Relaxed surfaces of Tl2Mn2O7 (Fd-3m)

Miller indices refer to the conventional cell with roughly a = 9.9 Å. A slab's termination, or an adsorbate's site, needn't be the most stable one. Unless it was free, the lattice is the bulk crystal's, which may come from another functional.

A (111) slab with OH added as an adsorbate (1 H, 8 Mn, 29 O and 8 Tl atoms, net moment 20.8 μB), relaxed in RPBE with the first 26 atoms held:
46
Lattice="7.1533 0 0 -3.5766 6.1949 0 0 0 24.6211" pbc="T T F"
O 5.365 1.032 6.04
O 1.788 1.534 6.028
O 0.434 3.879 6.028
O 3.142 3.879 6.028
Mn 1.788 3.097 6.755
Tl 3.661 0.049 7.049
Tl 7.069 0.049 7.049
Tl 5.365 3 7.049
O -1.788 5.162 7.618
O 0.349 2.266 8.071
O 3.228 2.266 8.071
O 1.788 4.76 8.071
O 3.951 0.216 9.482
O 6.779 0.216 9.482
O 5.365 2.665 9.482
Mn 0 2.065 9.906
Mn 3.577 2.065 9.906
Tl -1.788 5.162 9.906
Mn 1.788 5.162 9.906
O 1.788 1.465 10.33
O 0.375 3.914 10.33
O 3.202 3.914 10.33
O -0.375 1.849 11.791
O 3.951 1.849 11.791
O 1.788 5.595 11.791
O -1.788 5.162 12.097
Tl 0.06 4.095 12.677
Mn 5.396 1.015 12.762
Tl 1.744 1.06 12.929
Tl 3.53 4.156 12.929
O 1.723 3.135 13.689
O 3.936 0.135 13.839
O 6.794 0.207 13.834
O 5.428 2.72 13.837
O 1.81 0.566 15.392
O 3.992 4.346 15.387
Mn 3.662 0.019 15.611
Mn 5.393 3.017 15.609
O -0.5 4.42 15.836
Mn -3.564 6.187 15.804
O -0.489 1.836 16.125
O 4.052 1.792 16.087
O 1.745 5.702 16.131
Tl 1.756 3.115 16.294
O -3.14 5.946 17.586
H 6.86 0.136 18.104

A (111) slab (8 Mn, 28 O and 8 Tl atoms, net moment 21.3 μB), relaxed in RPBE with the first 26 atoms held:
44
Lattice="7.1533 0 0 -3.5766 6.1949 0 0 0 24.6211" pbc="T T F"
O 5.365 1.032 6.04
O 1.788 1.534 6.028
O 0.434 3.879 6.028
O 3.142 3.879 6.028
Mn 1.788 3.097 6.755
Tl 3.661 0.049 7.049
Tl 7.069 0.049 7.049
Tl 5.365 3 7.049
O -1.788 5.162 7.618
O 0.349 2.266 8.071
O 3.228 2.266 8.071
O 1.788 4.76 8.071
O 3.951 0.216 9.482
O 6.779 0.216 9.482
O 5.365 2.665 9.482
Mn 0 2.065 9.906
Mn 3.577 2.065 9.906
Tl -1.788 5.162 9.906
Mn 1.788 5.162 9.906
O 1.788 1.465 10.33
O 0.375 3.914 10.33
O 3.202 3.914 10.33
O -0.375 1.849 11.791
O 3.951 1.849 11.791
O 1.788 5.595 11.791
O -1.788 5.162 12.097
Mn 5.365 1.032 12.754
Tl 1.794 1.091 12.785
Tl 0.058 4.097 12.752
Tl 3.53 4.098 12.793
O 1.78 3.1 13.697
O 3.886 0.168 13.85
O 6.841 0.183 13.842
O 5.377 2.744 13.848
Mn 3.634 0.029 15.645
Mn 7.097 0.034 15.63
Mn 5.37 3.033 15.642
O 1.787 0.531 15.702
O 4.008 4.38 15.685
O -0.448 4.388 15.777
O -0.474 1.788 16.118
O 4.056 1.789 16.122
O 1.792 5.713 16.119
Tl 1.788 3.098 16.289

A (111) slab with H2O added as an adsorbate (2 H, 8 Mn, 29 O and 8 Tl atoms, net moment 21.3 μB), relaxed in RPBE with the first 26 atoms held:
47
Lattice="7.1533 0 0 -3.5766 6.1949 0 0 0 24.6211" pbc="T T F"
O 5.365 1.032 6.04
O 1.788 1.534 6.028
O 0.434 3.879 6.028
O 3.142 3.879 6.028
Mn 1.788 3.097 6.755
Tl 3.661 0.049 7.049
Tl 7.069 0.049 7.049
Tl 5.365 3 7.049
O -1.788 5.162 7.618
O 0.349 2.266 8.071
O 3.228 2.266 8.071
O 1.788 4.76 8.071
O 3.951 0.216 9.482
O 6.779 0.216 9.482
O 5.365 2.665 9.482
Mn 0 2.065 9.906
Mn 3.577 2.065 9.906
Tl -1.788 5.162 9.906
Mn 1.788 5.162 9.906
O 1.788 1.465 10.33
O 0.375 3.914 10.33
O 3.202 3.914 10.33
O -0.375 1.849 11.791
O 3.951 1.849 11.791
O 1.788 5.595 11.791
O -1.788 5.162 12.097
Tl 0.056 4.088 12.695
Mn 5.368 1.028 12.754
Tl 3.523 4.102 12.784
Tl 1.777 1.063 12.907
O 1.759 3.143 13.69
O 3.929 0.138 13.839
O 5.379 2.755 13.838
O 6.798 0.162 13.859
O 1.788 0.584 15.423
Mn 3.646 0.025 15.62
Mn 5.357 3.039 15.626
Mn 7.107 0.045 15.67
O 3.993 4.363 15.661
O -0.49 4.427 15.865
O -0.481 1.823 16.099
O 4.045 1.788 16.112
Tl 1.749 3.104 16.237
O 1.766 5.717 16.157
H 4.121 5.102 17.896
O -3.258 6.051 17.897
H 2.939 6.078 18.096

A (111) slab (8 Mn, 28 O and 8 Tl atoms, net moment 21.3 μB), relaxed in RPBE with the first 26 atoms held:
44
Lattice="7.1533 0 0 -3.5766 6.1949 0 0 0 24.6211" pbc="T T F"
O 5.365 1.032 6.04
O 1.788 1.534 6.028
O 0.434 3.879 6.028
O 3.142 3.879 6.028
Mn 1.788 3.097 6.755
Tl 3.661 0.049 7.049
Tl 7.069 0.049 7.049
Tl 5.365 3 7.049
O -1.788 5.162 7.618
O 0.349 2.266 8.071
O 3.228 2.266 8.071
O 1.788 4.76 8.071
O 3.951 0.216 9.482
O 6.779 0.216 9.482
O 5.365 2.665 9.482
Mn 0 2.065 9.906
Mn 3.577 2.065 9.906
Tl -1.788 5.162 9.906
Mn 1.788 5.162 9.906
O 1.788 1.465 10.33
O 0.375 3.914 10.33
O 3.202 3.914 10.33
O -0.375 1.849 11.791
O 3.951 1.849 11.791
O 1.788 5.595 11.791
O -1.788 5.162 12.097
Mn 5.364 1.028 12.749
Tl 0.055 4.078 12.723
Tl 3.525 4.078 12.738
Tl 1.79 1.061 12.916
O 1.785 3.139 13.698
O 3.92 0.139 13.839
O 6.812 0.141 13.838
O 5.368 2.756 13.871
O 1.788 0.551 15.487
Mn 3.646 0.01 15.626
Mn 7.089 0.012 15.622
Mn 5.365 3.025 15.671
O -0.455 4.397 15.83
O 4.027 4.396 15.812
O -0.471 1.77 16.124
O 4.047 1.771 16.123
O 1.788 5.701 16.12
Tl 1.787 3.109 16.3
